Relaxed structures from a DFT study of an O vacancy near the interface of SiO2 on Si3N4

They can include metastable forms and reference structures, such as a clean host or a free molecule. Learned potentials proposed many of the starting structures, and made any amorphous part.

A periodic cell (H22N162O149Si194, charge +1, net moment 1 μB), relaxed in HSE06:
527
Lattice="11.3 11.3 0 -11.3 11.3 0 0.0291 0.0511 25.4063" pbc="T T T"
O -5.033 10.129 0.128
O 6.294 10.154 0.146
Si -4.458 8.615 0.239
Si 6.884 8.647 0.246
N 1.752 6.561 0.327
Si -8.093 9.694 0.315
Si 3.214 9.757 0.313
O -0.857 10.619 0.34
O 10.516 10.586 0.341
O -2.326 5.951 0.371
N -0.614 7.914 0.441
O -2.312 17.188 0.357
N 1.786 17.753 0.355
N -0.594 19.157 0.411
Si -1.669 2.202 0.683
O 4.855 5.812 0.652
Si -1.698 13.563 0.691
N -7.114 8.346 0.827
N 4.167 8.372 0.82
O 4.991 17.21 0.8
O -0.171 2.829 0.862
N 1.659 9.338 0.877
O -0.246 14.252 0.944
N 1.664 20.543 0.879
Si -5.218 16.082 0.995
Si 1.148 1.874 1.088
N -7.551 11.123 1.083
N 3.784 11.162 1.098
Si 1.127 13.331 1.065
Si 6.119 16.091 1.096
Si 3.357 3.859 1.175
N -2.96 3.087 1.307
Si -5.819 10.896 1.272
Si 5.511 10.926 1.294
N -3.047 14.412 1.256
Si 3.467 15.121 1.343
Si -1.314 6.648 1.416
Si -1.305 17.909 1.395
N -6.315 14.785 1.504
O 2.53 2.534 1.595
N -5.075 12.341 1.56
N 6.275 12.347 1.633
O 2.534 13.836 1.688
N 5.081 14.811 1.741
N 6.595 7.949 1.804
N -4.677 7.963 1.832
N 9.256 12.144 1.836
N -2.081 12.202 1.847
Si 1.486 6.167 1.94
Si 10.597 11.088 1.916
Si -0.722 11.154 1.902
N -0.117 5.513 1.973
Si -3.583 12.919 2.047
N -0.113 16.808 1.997
Si 1.512 17.422 1.976
Si 7.782 12.901 2.095
N 2.677 4.973 2.24
N 0.646 12.192 2.219
N 0.666 0.822 2.282
N 2.699 16.253 2.349
N -4.184 5.28 2.429
Si -6.272 8.41 2.384
Si 5.02 8.435 2.378
N -4.279 16.582 2.374
Si 1.285 9.231 2.577
Si -5.868 13.468 2.616
Si 1.293 20.472 2.58
Si 5.521 13.462 2.738
Si -3.253 3.898 2.807
N -6.109 10.056 2.797
N 5.206 10.067 2.804
Si -3.325 15.211 2.767
N -2.157 7.121 2.905
N -0.339 9.791 2.855
Si -7.569 11.005 2.875
Si 3.756 11.034 2.894
Si -3.942 18.207 2.933
N -2.187 18.385 2.874
H -1.043 20.299 2.94
N -0.341 21.025 2.865
Si -3.912 6.922 2.958
H -1.044 9.071 2.968
N 1.455 7.565 3.051
N 1.465 18.829 3.082
N -4.334 13.893 3.344
Si -0.321 4.624 3.445
N 7.083 13.857 3.417
Si -0.357 15.912 3.444
H 3.574 6.944 3.473
N -8.934 10.17 3.515
N 2.38 10.194 3.512
H 3.597 18.205 3.477
N -7.044 12.579 3.571
N 4.308 12.571 3.643
N 0.88 3.42 3.69
N -1.803 3.853 3.744
N -6.904 7.481 3.692
N 4.387 7.499 3.679
N 0.841 14.725 3.743
N -1.863 15.149 3.702
Si 2.388 4.235 3.778
Si 0.687 12.995 3.832
Si 0.691 1.693 3.862
Si 2.35 15.533 3.859
H -1.585 1.906 4.138
H -1.596 13.16 4.093
N -0.856 12.576 4.446
N -0.855 1.3 4.472
Si -1.65 6.717 4.538
Si -1.676 18.012 4.517
N -0.139 5.997 4.623
N -4.487 7.375 4.578
N 6.799 7.374 4.554
N -0.171 17.293 4.629
N 2.42 5.666 4.656
Si 1.342 6.917 4.699
N 2.387 16.959 4.739
Si 1.318 18.209 4.731
N 3.432 3.526 4.93
N -9.349 12.439 4.91
N 1.947 12.443 4.897
N 3.406 14.822 4.998
N -2.868 5.557 5.104
Si -9.422 10.711 5.103
Si 1.884 10.72 5.103
Si -7.783 13.162 5.077
Si 3.511 13.162 5.112
N -2.901 16.852 5.085
Si -6.069 7.197 5.162
Si 5.223 7.206 5.15
H -3.951 13.77 5.191
H 7.411 13.772 5.21
Si -2.311 15.314 5.431
Si -2.273 4.028 5.465
N 0.317 10.407 5.668
N 0.308 21.717 5.672
N -2.041 7.773 5.847
Si -1.03 11.599 5.777
Si 10.264 11.609 5.794
N -2.064 19.076 5.827
Si 3.291 4.984 5.912
Si -3.524 6.847 5.919
N -3.278 14.003 5.927
Si -3.542 18.147 5.904
N 4.846 5.663 5.999
N 8.06 14.018 5.965
Si 3.292 16.286 5.963
N 4.855 16.956 6.015
N 1.865 7.679 6.185
N -8.242 10.136 6.234
N 3.062 10.139 6.236
N 1.839 18.992 6.212
N -2.39 10.672 6.267
N 8.905 10.676 6.275
H -0.492 16.292 6.338
H -0.455 5.01 6.381
H -5.763 10.664 6.405
H 5.544 10.666 6.417
N 5.055 8.273 6.543
N -6.249 8.268 6.55
N -1.163 15.59 6.627
N -1.133 4.314 6.661
N -7.128 12.834 6.652
N 4.167 12.829 6.682
Si -7.958 8.516 6.795
Si 3.349 8.518 6.788
Si -2.014 9.079 6.895
Si -2.021 20.376 6.887
Si -7.032 11.129 6.957
Si 4.273 11.127 6.97
N -0.586 0.843 7.33
N 2.265 5.152 7.325
N -0.578 12.144 7.31
N -4.31 6.548 7.388
Si 0.345 10.635 7.377
N 2.273 16.467 7.375
Si -5.53 16.568 7.417
Si 5.781 16.564 7.428
N -4.32 17.851 7.378
Si 0.339 21.932 7.382
Si -3.847 13.782 7.532
Si 7.463 13.786 7.555
N -5.25 14.842 7.631
N 6.055 14.837 7.647
Si 1.828 6.777 7.72
N -3.618 9.154 7.729
N 7.683 9.154 7.735
Si -3.334 10.889 7.738
Si 1.82 18.088 7.744
Si -4.985 8.128 7.846
Si 6.315 8.132 7.847
Si 7.97 10.889 7.753
N -0.547 9.277 7.943
N -4.519 12.163 7.899
N 6.788 12.166 7.915
N -0.554 20.572 7.943
N -9.679 11.503 8.134
N 1.623 11.505 8.133
Si -6.63 13.841 8.068
Si 4.668 13.843 8.086
Si -1.052 3.791 8.249
N 0.574 14.456 8.248
Si -1.061 15.089 8.222
N 0.58 3.151 8.265
N 3.16 7.678 8.309
N 3.157 18.988 8.322
Si 0.525 1.489 8.416
Si 0.525 12.792 8.401
N -2.377 2.711 8.507
N -2.385 14.004 8.48
Si 1.956 4.059 8.607
Si 1.946 15.358 8.627
N -7.097 10.846 8.683
N 4.208 10.84 8.694
N 4.888 5.541 8.837
N 4.896 16.838 8.844
N 0.582 6.941 8.918
N -8.04 14.379 8.859
N 3.255 14.381 8.875
N 0.577 18.247 8.941
N -2.435 11.159 9.173
N 8.869 11.157 9.189
Si -5.647 11.666 9.223
Si 5.655 11.668 9.234
Si 0.242 8.595 9.288
Si 0.231 19.9 9.298
Si 4.292 7.016 9.436
Si -8.716 10.968 9.425
Si 2.586 10.967 9.425
Si 4.292 18.312 9.435
N -5.688 8.142 9.456
N 5.61 8.148 9.459
N -1.077 4.856 9.591
Si -1.899 12.754 9.565
Si 9.405 12.752 9.581
N -1.087 16.15 9.57
H -6.035 16.28 9.591
H 5.268 16.282 9.604
N -6.211 13.157 9.688
N 5.085 13.155 9.703
N 1.692 9.54 9.852
N 1.683 20.847 9.857
N -0.215 1.263 9.974
N -0.218 12.563 9.957
N 1.722 4.839 10.137
H -1.948 16.152 10.096
H -1.91 4.808 10.158
Si 0.253 5.738 10.191
N 1.697 16.121 10.161
Si 0.236 17.032 10.198
N -4.84 10.646 10.284
N 6.461 10.649 10.296
Si -7.74 13.595 10.399
Si 3.556 13.594 10.411
Si -3.255 11.179 10.665
Si 8.046 11.181 10.681
N -8.896 12.294 10.656
N 2.4 12.291 10.658
Si -5.428 9.134 10.835
Si 5.87 9.138 10.846
N -0.391 8.671 10.878
N -0.398 19.982 10.89
N 3.869 6.496 11.03
H -2.497 7.029 11.033
N -2.862 12.875 10.963
N 8.441 12.876 10.977
N 3.858 17.787 11.025
H -2.503 18.34 11.033
Si 2.933 5.023 11.335
Si 2.92 16.318 11.344
Si 0.65 0.858 11.375
Si 0.647 12.154 11.359
Si 1.176 9.204 11.453
Si 1.173 20.509 11.458
N -7.628 14.775 11.693
N 3.667 14.775 11.704
N -0.122 6.247 11.829
Si -1.322 7.529 11.758
N -0.136 17.55 11.833
Si -1.33 18.837 11.764
O -4.241 8.741 11.906
O 7.057 8.749 11.92
N -6.82 9.163 11.905
N 4.482 9.17 11.923
N -2.588 10.756 12.214
N 8.708 10.762 12.233
Si -7.532 7.631 12.31
Si 3.769 7.638 12.318
N -10.344 10.674 12.271
N 0.952 10.67 12.261
N 2.042 8.012 12.392
N 2.04 19.313 12.389
Si -2.214 12.469 12.473
Si 9.085 12.474 12.489
N -0.509 1.59 12.606
N -0.51 12.888 12.581
O 2.237 5.41 12.764
O 2.23 16.717 12.771
Si 1.16 6.611 12.926
O -5.706 16.044 12.939
O 5.612 16.034 12.934
Si 1.152 17.917 12.926
Si -3.846 9.93 12.989
Si 7.446 9.939 13.004
N -5.196 11.054 13.02
N 6.098 11.063 13.036
Si -6.774 14.828 13.241
Si 4.53 14.833 13.246
N -1.682 8.161 13.307
Si -6.671 10.235 13.301
Si 4.629 10.239 13.328
N -1.69 19.464 13.315
H -1.112 8.976 13.505
O -8.016 11.119 13.497
O 3.272 11.106 13.518
H -1.123 20.28 13.513
O -5.884 13.538 13.57
O 5.405 13.537 13.588
N -6.633 7.05 13.743
O -3.253 12.94 13.653
O 8.041 12.953 13.662
N 4.66 7.064 13.759
Si -9.573 10.744 13.786
Si 1.708 10.739 13.783
Si -5.282 5.958 13.912
O -3.833 6.746 13.892
Si -4.782 12.442 13.937
Si -5.294 17.267 13.916
O -3.846 18.055 13.899
Si 6.516 12.45 13.952
Si 0.121 13.178 14.12
Si 0.11 1.864 14.156
O 1.182 14.384 14.19
O 1.138 3.098 14.261
O 0.854 6.877 14.509
Si -2.873 7.935 14.514
O 0.847 18.191 14.507
Si -2.884 19.243 14.519
O 3.588 3.711 14.595
N -3.714 9.437 14.64
O -10.33 11.874 14.617
O 0.941 11.868 14.606
O 3.598 15.04 14.601
O 1.508 9.423 14.667
N 7.584 9.448 14.654
O 1.542 20.729 14.673
N -6.435 9.546 14.886
N 4.875 9.561 14.924
O -1.065 2.06 15.229
Si -6.764 7.919 15.232
O -1.043 13.438 15.187
O -5.097 5.164 15.326
Si 4.533 7.932 15.252
O -5.112 16.471 15.327
Si 2.251 3.288 15.436
Si 1.541 8.023 15.45
Si 2.246 14.595 15.406
O -4.893 11.831 15.451
O 6.419 11.845 15.47
Si 1.552 19.324 15.45
Si -4.999 10.193 15.615
Si 6.318 10.208 15.653
O 3.061 7.644 15.829
O 3.07 18.925 15.82
O -2.152 7.746 15.946
O -2.178 19.064 15.958
O 2.436 13.184 16.236
O -5.643 7.411 16.316
O 5.643 7.412 16.343
O -8.854 13.18 16.273
O 1.534 15.669 16.443
O 1.584 4.384 16.484
Si -4.949 5.982 16.708
Si -4.96 17.279 16.713
Si -1.019 1.956 16.832
Si -1.042 13.283 16.786
O -0.782 17.109 16.837
O -0.75 5.806 16.885
O 0.839 8.246 16.881
O 0.854 19.549 16.881
Si -1.975 6.795 17.238
O -5.128 9.973 17.229
O -2.525 12.83 17.164
Si -1.992 18.096 17.233
O 0.136 0.952 17.314
O -3.452 6.107 17.324
O 6.241 10.017 17.28
O 0.115 12.278 17.274
O 8.826 12.812 17.302
O -3.466 17.401 17.329
Si 0.258 4.662 17.415
Si -9.561 12.193 17.403
Si 1.72 12.205 17.365
Si 0.218 15.965 17.385
O -0.673 3.364 17.5
O -9.284 10.572 17.514
O 1.991 10.582 17.477
O -0.725 14.674 17.5
O -5.808 16.433 17.757
O 5.491 16.463 17.762
Si 1.243 9.262 18.089
Si 1.26 20.544 18.107
O -6.583 14.108 18.427
O 4.72 14.107 18.386
Si -3.3 13.083 18.545
Si -5.436 10.767 18.611
Si 8.029 13.158 18.649
O -3.989 14.55 18.59
O 7.311 14.601 18.566
O -1.626 7.524 18.659
O -0.176 9.699 18.744
Si 5.925 10.815 18.666
O -4.439 12 18.711
O 2.313 12.864 18.723
Si -5.453 15.222 18.745
Si 5.829 15.234 18.735
O -1.646 18.821 18.654
O -6.885 11.467 18.779
O 4.455 11.479 18.765
O 6.919 12.046 18.832
O -8.992 12.876 18.765
O -0.161 20.978 18.758
O 0.653 5.026 18.931
O 0.605 16.366 18.886
Si 3.872 12.947 19.133
O 2.133 8.416 19.184
Si -7.43 12.943 19.162
O 2.135 19.684 19.196
Si -1.298 8.85 19.549
Si -1.282 20.126 19.558
O -2.232 12.793 19.712
O -2.712 9.579 19.795
O 8.634 9.605 19.832
O -5.239 9.827 19.922
O 9.057 13.036 19.888
O 6.128 9.927 20.016
O 3.902 6.606 20.208
O -5.5 15.948 20.186
O 5.774 15.909 20.193
O 3.856 17.821 20.183
Si 0.829 4.967 20.523
Si 2.562 7.503 20.464
Si 0.752 16.246 20.484
Si 2.534 18.731 20.463
O -7.334 13.397 20.716
O 3.944 13.398 20.681
O 1.847 15.083 20.724
O 1.899 3.788 20.828
O 1.401 6.441 20.919
Si -3.917 9.835 20.861
Si 7.474 9.925 20.928
O 1.337 17.71 20.907
Si 4.909 5.657 21.072
O -0.669 8.748 21.058
Si 4.85 16.89 21.08
O -0.642 19.953 21.057
Si -2.329 12.287 21.242
Si 9.197 12.318 21.324
O -0.637 15.83 21.271
O -0.52 4.577 21.378
Si 3.234 3.259 21.549
O -3.628 11.319 21.5
O 10.412 11.273 21.456
Si 3.141 14.523 21.512
O -1.057 11.366 21.613
O 7.863 11.385 21.6
O 2.898 8.484 21.721
O 2.929 19.681 21.729
O 4.063 4.586 21.972
O -5.519 6.529 21.98
O 5.85 6.591 21.966
O -4.034 8.703 22.017
O -2.343 13.703 22.031
O 4.001 15.823 21.962
O 7.322 8.788 22.078
Si -0.454 9.967 22.136
Si -0.379 21.186 22.104
O -1.706 2.272 22.29
O -10.108 10.198 22.352
O 1.123 10.283 22.372
Si -1.256 14.845 22.44
Si -0.97 3.666 22.662
O 2.658 13.744 22.819
Si -4.503 7.394 22.874
Si 6.854 7.452 22.884
O -8.418 13.799 22.928
Si 2.202 9.24 22.956
O -0.022 13.976 22.993
Si 2.236 20.433 22.965
O -3.228 6.468 23.277
O -3.173 17.828 23.277
O 0.45 3.447 23.465
O -1.152 9.476 23.505
O -1.128 20.798 23.485
O -1.953 4.35 23.741
Si 1.4 14.227 23.676
O -1.976 15.636 23.663
O 1.294 8.166 23.795
O 1.449 15.903 23.752
O 1.284 19.407 23.792
Si 1.807 2.843 24.021
O 3.713 6.636 23.968
O 3.666 17.825 24.021
O -8.056 9.772 24.071
O 3.224 9.85 24.068
Si 2.365 5.826 24.359
N -5.204 7.765 24.395
N 6.136 7.794 24.408
Si -2.96 16.676 24.408
Si -2.986 5.374 24.455
Si 2.531 16.784 24.592
H -1.782 13.119 24.729
H 9.495 13.087 24.716
O 1.479 13.185 24.915
O 2.671 4.147 24.965
O -4.377 4.743 25.038
O -9.723 12.867 24.954
O -4.395 16.094 24.954
Si -6.606 7.147 25.143
Si 4.718 7.205 25.134
Si -1.385 9.306 25.087
Si -1.324 20.578 25.072
O 3.345 15.521 25.2
O -2.896 8.899 25.318
O 8.45 8.926 25.348
Si 1.029 8.091 25.394
Si 1.068 19.266 25.383
